Relaxed crystal structures

Ti3H (P-3m1), relaxed in r2SCAN:
{"group": "P-3m1", "cell": {"a": 2.958, "c": 14.347}, "sites": [["Ti", "2d", "1/3", "2/3", 0.0965], ["Ti", "2d", "1/3", "2/3", 0.7412], ["Ti", "2d", "1/3", "2/3", 0.4192], ["H", "2d", "1/3", "2/3", 0.9598]]}

Ti3H (R-3m), relaxed in r2SCAN:
{"group": "R-3m", "cell": {"a": 2.97, "c": 42.848}, "sites": [["Ti", "6c", 0, 0, 0.3011], ["Ti", "6c", 0, 0, 0.0856], ["Ti", "6c", 0, 0, 0.1932], ["H", "6c", 0, 0, 0.3466]]}

Ti9H2 (R3m), no spin, relaxed in r2SCAN:
{"group": "R3m", "cell": {"a": 2.955, "c": 63.814}, "sites": [["Ti", "3a", 0, 0, 0], ["Ti", "3a", 0, 0, 0.0726], ["Ti", "3a", 0, 0, 0.1449], ["Ti", "3a", 0, 0, 0.2171], ["Ti", "3a", 0, 0, 0.2899], ["Ti", "3a", 0, 0, 0.3696], ["Ti", "3a", 0, 0, 0.442], ["Ti", "3a", 0, 0, 0.5144], ["Ti", "3a", 0, 0, 0.5871], ["H", "3a", 0, 0, 0.3207], ["H", "3a", 0, 0, 0.9694]]}

Ti11H4 (R-3m), no spin, relaxed in r2SCAN:
{"group": "R-3m", "cell": {"a": 2.968, "c": 78.49}, "sites": [["Ti", "3a", 0, 0, 0], ["Ti", "6c", 0, 0, 0.2986], ["Ti", "6c", 0, 0, 0.0641], ["Ti", "6c", 0, 0, 0.24], ["Ti", "6c", 0, 0, 0.1228], ["Ti", "6c", 0, 0, 0.1814], ["H", "6c", 0, 0, 0.0246], ["H", "6c", 0, 0, 0.3238]]}

Ti3C (P-3m1), relaxed in r2SCAN:
{"group": "P-3m1", "cell": {"a": 3.028, "c": 14.414}, "sites": [["Ti", "2d", "1/3", "2/3", 0.0907], ["Ti", "2d", "1/3", "2/3", 0.7461], ["Ti", "2d", "1/3", "2/3", 0.4234], ["C", "2c", 0, 0, 0.1709]]}

Ti3C (R-3m), no spin, relaxed in r2SCAN:
{"group": "R-3m", "cell": {"a": 3.037, "c": 42.977}, "sites": [["Ti", "6c", 0, 0, 0.3078], ["Ti", "6c", 0, 0, 0.4157], ["Ti", "6c", 0, 0, 0.1968], ["C", "6c", 0, 0, 0.1101]]}

Ti3C (P-3m1), relaxed in PBEsol:
{"group": "P-3m1", "cell": {"a": 2.999, "c": 14.268}, "sites": [["Ti", "2d", "1/3", "2/3", 0.0906], ["Ti", "2d", "1/3", "2/3", 0.745], ["Ti", "2d", "1/3", "2/3", 0.4236], ["C", "2c", 0, 0, 0.1716]]}

Ti3C (R-3m), relaxed in PBEsol:
{"group": "R-3m", "cell": {"a": 3.018, "c": 42.319}, "sites": [["Ti", "6c", 0, 0, 0.3079], ["Ti", "6c", 0, 0, 0.4159], ["Ti", "6c", 0, 0, 0.1369], ["C", "6c", 0, 0, 0.2236]]}

Ti2C (P63mc), no spin, relaxed in r2SCAN:
{"group": "P6_3mc", "cell": {"a": 3.067, "c": 9.747}, "sites": [["Ti", "2a", 0, 0, 0], ["Ti", "2b", "1/3", "2/3", 0.2359], ["C", "2b", "1/3", "2/3", 0.6158]]}

Ti3C (P-6m2), relaxed in PBEsol:
{"group": "P-6m2", "cell": {"a": 3.007, "c": 28.369}, "sites": [["Ti", "1a", 0, 0, 0], ["Ti", "2h", "1/3", "2/3", 0.0834], ["Ti", "2g", 0, 0, 0.1656], ["Ti", "2i", "2/3", "1/3", 0.2556], ["Ti", "2h", "1/3", "2/3", 0.3375], ["Ti", "2i", "2/3", "1/3", 0.422], ["Ti", "1d", "1/3", "2/3", 0.5], ["C", "2i", "2/3", "1/3", 0.1255], ["C", "2g", 0, 0, 0.2957]]}

Ti3C (P-3m1), relaxed in PBEsol:
{"group": "P-3m1", "cell": {"a": 3.019, "c": 27.907}, "sites": [["Ti", "2d", "1/3", "2/3", 0.046], ["Ti", "2c", 0, 0, 0.1308], ["Ti", "2d", "1/3", "2/3", 0.7846], ["Ti", "2d", "1/3", "2/3", 0.3021], ["Ti", "2d", "1/3", "2/3", 0.6199], ["Ti", "2d", "1/3", "2/3", 0.4604], ["C", "2d", "1/3", "2/3", 0.9152], ["C", "2d", "1/3", "2/3", 0.1765]]}

Ti3C (P-6m2), relaxed in r2SCAN:
{"group": "P-6m2", "cell": {"a": 3.034, "c": 28.672}, "sites": [["Ti", "1a", 0, 0, 0], ["Ti", "2h", "1/3", "2/3", 0.0833], ["Ti", "2g", 0, 0, 0.165], ["Ti", "2i", "2/3", "1/3", 0.2559], ["Ti", "2h", "1/3", "2/3", 0.3373], ["Ti", "2i", "2/3", "1/3", 0.4218], ["Ti", "1d", "1/3", "2/3", 0.5], ["C", "2i", "2/3", "1/3", 0.1257], ["C", "2g", 0, 0, 0.2954]]}

Ti3C (P-6m2), no spin, relaxed in r2SCAN:
{"group": "P-6m2", "cell": {"a": 3.034, "c": 28.663}, "sites": [["Ti", "1a", 0, 0, 0], ["Ti", "2h", "1/3", "2/3", 0.0834], ["Ti", "2g", 0, 0, 0.165], ["Ti", "2i", "2/3", "1/3", 0.2559], ["Ti", "2h", "1/3", "2/3", 0.3372], ["Ti", "2i", "2/3", "1/3", 0.4218], ["Ti", "1d", "1/3", "2/3", 0.5], ["C", "2i", "2/3", "1/3", 0.1257], ["C", "2g", 0, 0, 0.2953]]}

Ti3H (P-3m1), relaxed in r2SCAN:
{"group": "P-3m1", "cell": {"a": 2.946, "c": 28.584}, "sites": [["Ti", "2d", "1/3", "2/3", 0.0483], ["Ti", "2d", "1/3", "2/3", 0.8646], ["Ti", "2d", "1/3", "2/3", 0.2162], ["Ti", "2d", "1/3", "2/3", 0.7023], ["Ti", "2d", "1/3", "2/3", 0.3784], ["Ti", "2d", "1/3", "2/3", 0.5404], ["H", "2d", "1/3", "2/3", 0.9797], ["H", "2c", 0, 0, 0.0884]]}

Ti3S (P4/nmm), relaxed in PBEsol:
{"group": "P4/nmm", "origin": 2, "cell": {"a": 3.333, "c": 11.346}, "sites": [["Ti", "2c", 0.25, 0.25, 0.0597], ["Ti", "2c", 0.25, 0.25, 0.8118], ["Ti", "2c", 0.25, 0.25, 0.3478], ["S", "2c", 0.25, 0.25, 0.5921]]}

Ti3H (R3m), relaxed in r2SCAN:
{"group": "R3m", "cell": {"a": 2.964, "c": 128.512}, "sites": [["Ti", "3a", 0, 0, 0], ["Ti", "3a", 0, 0, 0.3545], ["Ti", "3a", 0, 0, 0.7091], ["Ti", "3a", 0, 0, 0.0602], ["Ti", "3a", 0, 0, 0.7451], ["Ti", "3a", 0, 0, 0.0963], ["Ti", "3a", 0, 0, 0.7809], ["Ti", "3a", 0, 0, 0.1322], ["Ti", "3a", 0, 0, 0.8168], ["Ti", "3a", 0, 0, 0.1682], ["Ti", "3a", 0, 0, 0.8564], ["Ti", "3a", 0, 0, 0.2078], ["Ti", "3a", 0, 0, 0.8924], ["Ti", "3a", 0, 0, 0.2437], ["Ti", "3a", 0, 0, 0.9282], ["Ti", "3a", 0, 0, 0.2795], ["Ti", "3a", 0, 0, 0.9641], ["Ti", "3a", 0, 0, 0.3155], ["H", "3a", 0, 0, 0.0154], ["H", "3a", 0, 0, 0.3396], ["H", "3a", 0, 0, 0.3694], ["H", "3a", 0, 0, 0.6936], ["H", "3a", 0, 0, 0.1834], ["H", "3a", 0, 0, 0.8411]]}
